Relaxed structures: Pmc21 InGaN2(100) [wurtzite (11-20)] on P21/c TlAsS2(001)

2 cells of InGaN2(100) on 1 of TlAsS2(001), with [010] along [100]; the film is strained by +4.4% and +4.2% in the plane and −2.6% along its normal. The learned potential PET-MAD placed the film on the substrate, for up to three pairs of terminations. DFT then relaxed up to 6 Å on each side of the interface, with the rest of the substrate held and the rest of the film rigid, and the same atoms of each slab alone.

The interface (16 As, 28 Ga, 28 In, 56 N, 32 S and 16 Tl atoms), relaxed in r2SCAN+rVV10:
176
Lattice="6.1083 0 0 0 11.3571 0 0 0 60.48" pbc="T T F"
Tl 5.202 9.481 7.574
Tl 1.958 6.407 7.976
S 2.054 9.422 8.33
As 3.106 1.173 8.529
S 5.281 0.839 8.603
S 3.017 3.429 8.913
S 5.029 6.226 8.942
As 5.273 3.897 9.131
As 2.303 9.609 10.492
S 2.514 0.56 10.709
S 4.558 9.102 10.728
S 2.26 6.428 10.973
As 4.422 6.805 11.102
S 5.535 3.759 11.299
Tl 5.586 0.82 11.61
Tl 2.359 3.651 12.156
Tl 0.726 7.809 13.469
Tl 3.479 10.733 14.043
S 3.662 7.803 14.313
As 4.817 4.686 14.458
S 0.875 5.039 14.63
S 4.647 2.408 14.833
S 0.458 10.925 15.023
As 0.771 1.879 15.174
As 3.859 7.557 16.472
S 4.173 5.246 16.623
S 6.092 8.087 16.814
S 3.756 10.718 17.016
As 5.923 10.365 17.188
S 0.969 2.125 17.334
Tl 1.152 5.054 17.603
Tl 3.905 2.131 18.178
Tl 2.244 9.226 19.429
Tl 4.996 6.303 20.004
S 5.179 9.232 20.274
As 0.225 0.992 20.419
S 2.392 0.639 20.591
S 0.056 3.27 20.793
S 1.975 6.111 20.984
As 2.288 3.8 21.135
As 5.377 9.478 22.433
S 5.69 0.432 22.584
S 1.5 8.949 22.775
S 5.273 6.318 22.977
As 1.331 6.671 23.149
S 2.486 3.554 23.295
Tl 2.669 0.624 23.564
Tl 5.422 3.548 24.139
Tl 4.076 7.592 25.575
Tl 0.486 10.445 26.054
S 1.629 2.253 26.387
As 1.946 4.579 26.438
S 0.991 7.577 26.514
S 4.094 4.839 26.743
S 3.381 10.681 26.954
As 3.556 1.451 27.299
As 0.746 7.159 28.642
S 1.261 4.881 28.658
Tl 6.097 1.811 29.226
S 0.559 10.232 29.326
S 3.019 1.866 29.593
S 2.907 7.722 29.556
Tl 3.931 4.563 29.997
As 2.721 10.101 30.027
In 0.107 9.583 31.762
In 2.18 1.202 31.877
N 0.196 1.918 31.909
In 0.298 4.045 31.88
N 2.288 4.749 31.922
In 2.158 6.88 31.872
N 2.248 10.322 31.854
N 0.156 7.511 31.951
N 5.106 10.576 33.319
Ga 5.247 1.234 33.375
N 3.44 2.048 33.387
Ga 3.295 4.064 33.43
N 5.102 4.883 33.39
Ga 5.24 6.891 33.422
N 3.438 7.731 33.397
Ga 3.324 9.703 33.425
In 2.251 1.207 35.037
In 0.169 4.031 35.041
In 2.243 6.882 35.034
In 0.162 9.718 35.006
N 2.311 10.33 35.018
N 0.11 1.797 35.052
N 2.305 4.645 35.066
N 0.111 7.492 35.079
Ga 5.229 1.199 36.658
N 3.414 2.026 36.658
Ga 3.295 4.029 36.657
N 5.109 4.867 36.657
Ga 5.229 6.878 36.658
N 3.414 7.705 36.658
Ga 3.295 9.707 36.657
N 5.109 10.546 36.657
In 2.247 1.187 38.287
N 0.109 1.802 38.286
In 0.166 4.037 38.284
N 2.302 4.635 38.285
In 2.247 6.866 38.287
N 0.109 7.48 38.286
In 0.166 9.715 38.284
N 2.302 10.314 38.285
Ga 5.229 1.199 39.913
N 3.414 2.026 39.914
Ga 3.295 4.029 39.913
N 5.109 4.867 39.913
Ga 5.229 6.878 39.913
N 3.414 7.705 39.914
Ga 3.295 9.707 39.913
N 5.109 10.546 39.913
In 2.247 1.187 41.542
N 0.109 1.802 41.541
In 0.166 4.037 41.54
N 2.302 4.635 41.54
In 2.247 6.866 41.542
N 0.109 7.48 41.541
In 0.166 9.715 41.54
N 2.302 10.314 41.54
Ga 5.229 1.199 43.169
N 3.414 2.026 43.17
Ga 3.295 4.029 43.169
N 5.109 4.867 43.168
Ga 5.229 6.878 43.169
N 3.414 7.705 43.17
Ga 3.295 9.707 43.169
N 5.109 10.546 43.168
In 2.247 1.187 44.798
N 0.109 1.802 44.797
In 0.166 4.037 44.796
N 2.302 4.635 44.796
In 2.247 6.866 44.798
N 0.109 7.48 44.797
In 0.166 9.715 44.796
N 2.302 10.314 44.796
Ga 5.229 1.199 46.425
N 3.414 2.026 46.425
Ga 3.295 4.029 46.424
N 5.109 4.867 46.424
Ga 5.229 6.878 46.425
N 3.414 7.705 46.425
Ga 3.295 9.707 46.424
N 5.109 10.546 46.424
In 2.247 1.187 48.053
N 0.109 1.802 48.053
In 0.166 4.037 48.051
N 2.302 4.635 48.052
In 2.247 6.866 48.053
N 0.109 7.48 48.053
In 0.166 9.715 48.051
N 2.302 10.314 48.052
Ga 5.211 1.189 49.636
Ga 3.308 4.027 49.637
Ga 5.211 6.868 49.636
Ga 3.308 9.706 49.637
N 3.397 2.019 49.689
N 5.123 4.858 49.689
N 3.397 7.697 49.689
N 5.123 10.537 49.689
N 0.111 1.83 51.287
N 2.3 4.67 51.286
N 0.111 7.509 51.287
N 2.3 10.348 51.286
In 2.209 1.222 51.393
In 0.203 4.062 51.392
In 2.209 6.901 51.393
In 0.203 9.74 51.392
Ga 4.98 1.117 52.601
Ga 3.539 3.957 52.602
Ga 4.98 6.795 52.601
Ga 3.539 9.636 52.602
N 3.447 2.131 52.893
N 5.07 4.97 52.889
N 3.447 7.809 52.893
N 5.07 10.649 52.889

The strained slab of Pmc21 InGaN2(100) [wurtzite (11-20)] alone (28 Ga, 28 In and 56 N atoms), relaxed in r2SCAN+rVV10:
112
Lattice="6.1083 0 0 0 11.3571 0 0 0 34.56" pbc="T T F"
N 0.174 1.846 6.774
N 2.279 4.686 6.775
N 0.174 7.525 6.775
N 2.279 10.364 6.775
In 2.115 1.071 6.852
In 0.337 3.91 6.851
In 2.115 6.75 6.852
In 0.337 9.589 6.851
Ga 5.25 1.202 8.275
N 3.445 2.034 8.254
Ga 3.31 4.041 8.275
N 5.116 4.874 8.253
Ga 5.25 6.88 8.276
N 3.445 7.713 8.254
Ga 3.31 9.719 8.276
N 5.116 10.552 8.253
In 2.27 1.194 9.942
In 0.183 4.036 9.942
In 2.27 6.873 9.942
In 0.183 9.714 9.942
N 0.122 1.797 9.955
N 2.331 4.635 9.955
N 0.122 7.476 9.955
N 2.331 10.314 9.955
Ga 5.247 1.198 11.561
N 3.432 2.025 11.562
Ga 3.313 4.027 11.56
N 5.127 4.866 11.56
Ga 5.247 6.877 11.561
N 3.432 7.703 11.562
Ga 3.313 9.706 11.56
N 5.127 10.544 11.56
In 2.265 1.186 13.19
N 0.127 1.801 13.189
In 0.185 4.036 13.188
N 2.32 4.634 13.188
In 2.265 6.865 13.19
N 0.127 7.479 13.189
In 0.185 9.714 13.188
N 2.32 10.313 13.188
Ga 5.247 1.198 14.816
N 3.432 2.025 14.817
Ga 3.313 4.027 14.816
N 5.127 4.866 14.816
Ga 5.247 6.877 14.816
N 3.432 7.703 14.817
Ga 3.313 9.706 14.816
N 5.127 10.544 14.816
In 2.265 1.186 16.445
N 0.127 1.801 16.444
In 0.185 4.036 16.443
N 2.32 4.634 16.444
In 2.265 6.865 16.445
N 0.127 7.479 16.444
In 0.185 9.714 16.443
N 2.32 10.313 16.444
Ga 5.247 1.198 18.072
N 3.432 2.025 18.073
Ga 3.313 4.027 18.072
N 5.127 4.866 18.071
Ga 5.247 6.877 18.072
N 3.432 7.703 18.073
Ga 3.313 9.706 18.072
N 5.127 10.544 18.071
In 2.265 1.186 19.701
N 0.127 1.801 19.7
In 0.185 4.036 19.699
N 2.32 4.634 19.699
In 2.265 6.865 19.701
N 0.127 7.479 19.7
In 0.185 9.714 19.699
N 2.32 10.313 19.699
Ga 5.247 1.198 21.328
N 3.432 2.025 21.328
Ga 3.313 4.027 21.327
N 5.127 4.866 21.327
Ga 5.247 6.877 21.328
N 3.432 7.703 21.328
Ga 3.313 9.706 21.327
N 5.127 10.544 21.327
In 2.265 1.186 22.957
N 0.127 1.801 22.956
In 0.185 4.036 22.954
N 2.32 4.634 22.955
In 2.265 6.865 22.957
N 0.127 7.479 22.956
In 0.185 9.714 22.954
N 2.32 10.313 22.955
Ga 5.23 1.188 24.539
Ga 3.327 4.026 24.54
Ga 5.23 6.867 24.539
Ga 3.327 9.704 24.54
N 3.415 2.018 24.592
N 5.142 4.857 24.592
N 3.415 7.696 24.592
N 5.142 10.536 24.592
N 0.13 1.829 26.19
N 2.318 4.668 26.189
N 0.13 7.508 26.19
N 2.318 10.347 26.189
In 2.227 1.221 26.297
In 0.222 4.061 26.295
In 2.227 6.899 26.297
In 0.222 9.739 26.295
Ga 4.998 1.116 27.505
Ga 3.557 3.956 27.505
Ga 4.998 6.794 27.505
Ga 3.557 9.634 27.505
N 3.465 2.13 27.796
N 5.088 4.969 27.792
N 3.465 7.808 27.796
N 5.088 10.648 27.792

The interface (16 As, 28 Ga, 28 In, 56 N, 32 S and 16 Tl atoms), relaxed in r2SCAN+rVV10:
176
Lattice="6.1083 0 0 0 11.3571 0 0 0 60.48" pbc="T T F"
Tl 5.202 9.481 7.665
Tl 1.958 6.407 8.066
S 2.054 9.422 8.42
As 3.106 1.173 8.619
S 5.281 0.839 8.693
S 3.017 3.429 9.004
S 5.029 6.226 9.033
As 5.273 3.897 9.221
As 2.303 9.609 10.582
S 2.514 0.56 10.799
S 4.558 9.102 10.818
S 2.26 6.428 11.063
As 4.422 6.805 11.192
S 5.535 3.759 11.389
Tl 5.586 0.82 11.7
Tl 2.359 3.651 12.247
Tl 0.726 7.809 13.559
Tl 3.479 10.733 14.134
S 3.662 7.803 14.403
As 4.817 4.686 14.549
S 0.875 5.039 14.721
S 4.647 2.408 14.923
S 0.458 10.925 15.113
As 0.771 1.879 15.265
As 3.859 7.557 16.562
S 4.173 5.246 16.714
S 6.092 8.087 16.904
S 3.756 10.718 17.106
As 5.923 10.365 17.278
S 0.969 2.125 17.424
Tl 1.152 5.054 17.694
Tl 3.905 2.131 18.268
Tl 2.244 9.226 19.52
Tl 4.996 6.303 20.095
S 5.179 9.232 20.364
As 0.225 0.992 20.51
S 2.392 0.639 20.682
S 0.056 3.27 20.884
S 1.975 6.111 21.074
As 2.288 3.8 21.226
As 5.377 9.478 22.523
S 5.69 0.432 22.675
S 1.5 8.949 22.865
S 5.273 6.318 23.067
As 1.331 6.671 23.239
S 2.486 3.554 23.385
Tl 2.669 0.624 23.654
Tl 5.422 3.548 24.229
Tl 4.256 7.722 25.713
Tl 0.656 10.462 26.175
As 1.905 4.718 26.437
S 1.72 2.318 26.528
S 4.067 4.98 26.717
S 1.262 7.62 26.672
S 3.657 10.94 26.872
As 3.653 1.648 27.436
S 1.194 4.851 28.621
As 0.983 7.162 28.835
Tl 0.121 1.947 29.406
S 0.378 10.293 29.547
S 3.143 7.516 29.692
Tl 3.985 4.687 29.822
As 2.634 10.33 29.899
S 3.231 1.331 30.019
N 2.308 9.981 31.748
N 0.576 1.446 31.847
N 2.239 4.24 31.805
N 0.619 7.069 31.817
Ga 2.302 7.942 31.84
Ga 0.529 10.908 31.892
Ga 2.247 2.342 31.977
Ga 0.68 5.238 32.092
In 5.477 2.326 33.335
In 3.455 5.158 33.332
In 5.5 7.979 33.275
In 3.496 10.862 33.335
N 3.381 1.702 33.441
N 5.551 4.537 33.413
N 3.387 7.386 33.377
N 5.587 10.201 33.363
N 2.279 10.018 34.946
N 0.555 1.497 34.999
Ga 2.359 2.333 35.035
N 2.261 4.342 34.992
Ga 0.46 5.189 35.046
N 0.557 7.188 34.989
Ga 2.373 8.004 34.998
Ga 0.466 10.853 35.008
N 3.368 1.722 36.617
In 5.506 2.336 36.618
N 5.561 4.567 36.616
In 3.425 5.165 36.616
N 3.368 7.4 36.617
In 5.506 8.014 36.618
N 5.561 10.245 36.616
In 3.425 10.844 36.616
N 0.564 1.497 38.245
Ga 2.379 2.324 38.245
N 2.259 4.335 38.244
Ga 0.446 5.173 38.244
N 0.564 7.176 38.245
Ga 2.379 8.003 38.245
N 2.259 10.013 38.244
Ga 0.446 10.852 38.244
N 3.368 1.722 39.873
In 5.506 2.336 39.874
N 5.561 4.567 39.872
In 3.425 5.165 39.872
N 3.368 7.4 39.873
In 5.506 8.014 39.874
N 5.561 10.245 39.872
In 3.425 10.844 39.872
N 0.564 1.497 41.501
Ga 2.379 2.324 41.5
N 2.259 4.335 41.5
Ga 0.446 5.173 41.5
N 0.564 7.176 41.501
Ga 2.379 8.003 41.5
N 2.259 10.013 41.5
Ga 0.446 10.852 41.5
N 3.368 1.722 43.129
In 5.506 2.336 43.129
N 5.561 4.567 43.127
In 3.425 5.165 43.127
N 3.368 7.4 43.129
In 5.506 8.014 43.129
N 5.561 10.245 43.127
In 3.425 10.844 43.127
N 0.564 1.497 44.757
Ga 2.379 2.324 44.756
N 2.259 4.335 44.755
Ga 0.446 5.173 44.756
N 0.564 7.176 44.757
Ga 2.379 8.003 44.756
N 2.259 10.013 44.755
Ga 0.446 10.852 44.756
N 3.368 1.722 46.384
In 5.506 2.336 46.385
N 5.561 4.567 46.383
In 3.425 5.165 46.383
N 3.368 7.4 46.384
In 5.506 8.014 46.385
N 5.561 10.245 46.383
In 3.425 10.844 46.383
N 0.564 1.497 48.013
Ga 2.379 2.324 48.012
N 2.259 4.335 48.011
Ga 0.446 5.173 48.011
N 0.564 7.176 48.013
Ga 2.379 8.003 48.012
N 2.259 10.013 48.011
Ga 0.446 10.852 48.011
N 3.365 1.728 49.627
In 5.512 2.332 49.624
N 5.57 4.568 49.626
In 3.423 5.168 49.618
N 3.365 7.406 49.627
In 5.512 8.01 49.624
N 5.57 10.247 49.626
In 3.423 10.847 49.618
N 0.575 1.488 51.32
Ga 2.381 2.322 51.302
N 2.253 4.33 51.318
Ga 0.446 5.16 51.3
N 0.575 7.167 51.32
Ga 2.381 8 51.302
N 2.253 10.008 51.318
Ga 0.446 10.838 51.3
In 5.344 2.448 52.707
In 3.59 5.29 52.702
In 5.344 8.127 52.707
In 3.59 10.968 52.702
N 3.406 1.667 52.81
N 5.526 4.505 52.803
N 3.406 7.346 52.81
N 5.526 10.183 52.803

The strained slab of Pmc21 InGaN2(100) [wurtzite (11-20)] alone (28 Ga, 28 In and 56 N atoms), relaxed in r2SCAN+rVV10:
112
Lattice="6.1083 0 0 0 11.3571 0 0 0 34.56" pbc="T T F"
N 0.61 1.407 6.769
N 2.238 4.246 6.768
N 0.61 7.085 6.769
N 2.238 9.925 6.768
Ga 2.141 2.422 7.059
Ga 0.707 5.261 7.058
Ga 2.141 8.101 7.059
Ga 0.707 10.94 7.058
In 5.481 2.308 8.265
In 3.475 5.147 8.264
In 5.482 7.986 8.265
In 3.475 10.825 8.264
N 3.385 1.691 8.372
N 5.571 4.531 8.372
N 3.385 7.37 8.372
N 5.571 10.21 8.372
N 0.56 1.502 9.972
Ga 2.375 2.33 10.017
N 2.287 4.339 9.97
Ga 0.474 5.172 10.016
N 0.56 7.18 9.972
Ga 2.375 8.009 10.017
N 2.287 10.018 9.97
Ga 0.474 10.851 10.016
N 3.382 1.721 11.604
In 5.52 2.335 11.604
N 5.575 4.566 11.603
In 3.439 5.164 11.602
N 3.382 7.399 11.604
In 5.52 8.013 11.604
N 5.575 10.244 11.603
In 3.439 10.843 11.602
N 0.579 1.496 13.232
Ga 2.393 2.323 13.231
N 2.273 4.334 13.23
Ga 0.46 5.172 13.231
N 0.579 7.175 13.232
Ga 2.393 8.002 13.231
N 2.273 10.012 13.23
Ga 0.46 10.851 13.231
N 3.382 1.721 14.859
In 5.52 2.335 14.86
N 5.575 4.566 14.858
In 3.439 5.164 14.858
N 3.382 7.399 14.859
In 5.52 8.013 14.86
N 5.575 10.244 14.858
In 3.439 10.843 14.858
N 0.579 1.496 16.488
Ga 2.393 2.323 16.487
N 2.273 4.334 16.486
Ga 0.46 5.172 16.486
N 0.579 7.175 16.488
Ga 2.393 8.002 16.487
N 2.273 10.012 16.486
Ga 0.46 10.851 16.486
N 3.382 1.721 18.115
In 5.52 2.335 18.116
N 5.575 4.566 18.114
In 3.439 5.164 18.113
N 3.382 7.399 18.115
In 5.52 8.013 18.116
N 5.575 10.244 18.114
In 3.439 10.843 18.113
N 0.579 1.496 19.743
Ga 2.393 2.323 19.742
N 2.273 4.334 19.742
Ga 0.46 5.172 19.742
N 0.579 7.175 19.743
Ga 2.393 8.002 19.742
N 2.273 10.012 19.742
Ga 0.46 10.851 19.742
N 3.382 1.721 21.37
In 5.52 2.335 21.371
N 5.575 4.566 21.369
In 3.439 5.164 21.369
N 3.382 7.399 21.37
In 5.52 8.013 21.371
N 5.575 10.244 21.369
In 3.439 10.843 21.369
N 0.579 1.496 22.999
Ga 2.393 2.323 22.998
N 2.273 4.334 22.997
Ga 0.46 5.172 22.998
N 0.579 7.175 22.999
Ga 2.393 8.002 22.998
N 2.273 10.012 22.997
Ga 0.46 10.851 22.998
N 3.379 1.727 24.614
In 5.526 2.331 24.61
N 5.584 4.567 24.612
In 3.437 5.168 24.605
N 3.379 7.405 24.614
In 5.526 8.009 24.61
N 5.584 10.246 24.612
In 3.437 10.846 24.605
N 0.589 1.487 26.306
Ga 2.395 2.321 26.288
N 2.267 4.329 26.304
Ga 0.461 5.159 26.286
N 0.589 7.166 26.306
Ga 2.395 7.999 26.288
N 2.267 10.007 26.304
Ga 0.461 10.837 26.286
In 5.358 2.447 27.694
In 3.604 5.289 27.689
In 5.358 8.126 27.694
In 3.604 10.967 27.689
N 3.42 1.666 27.796
N 5.54 4.503 27.789
N 3.42 7.345 27.796
N 5.54 10.182 27.789
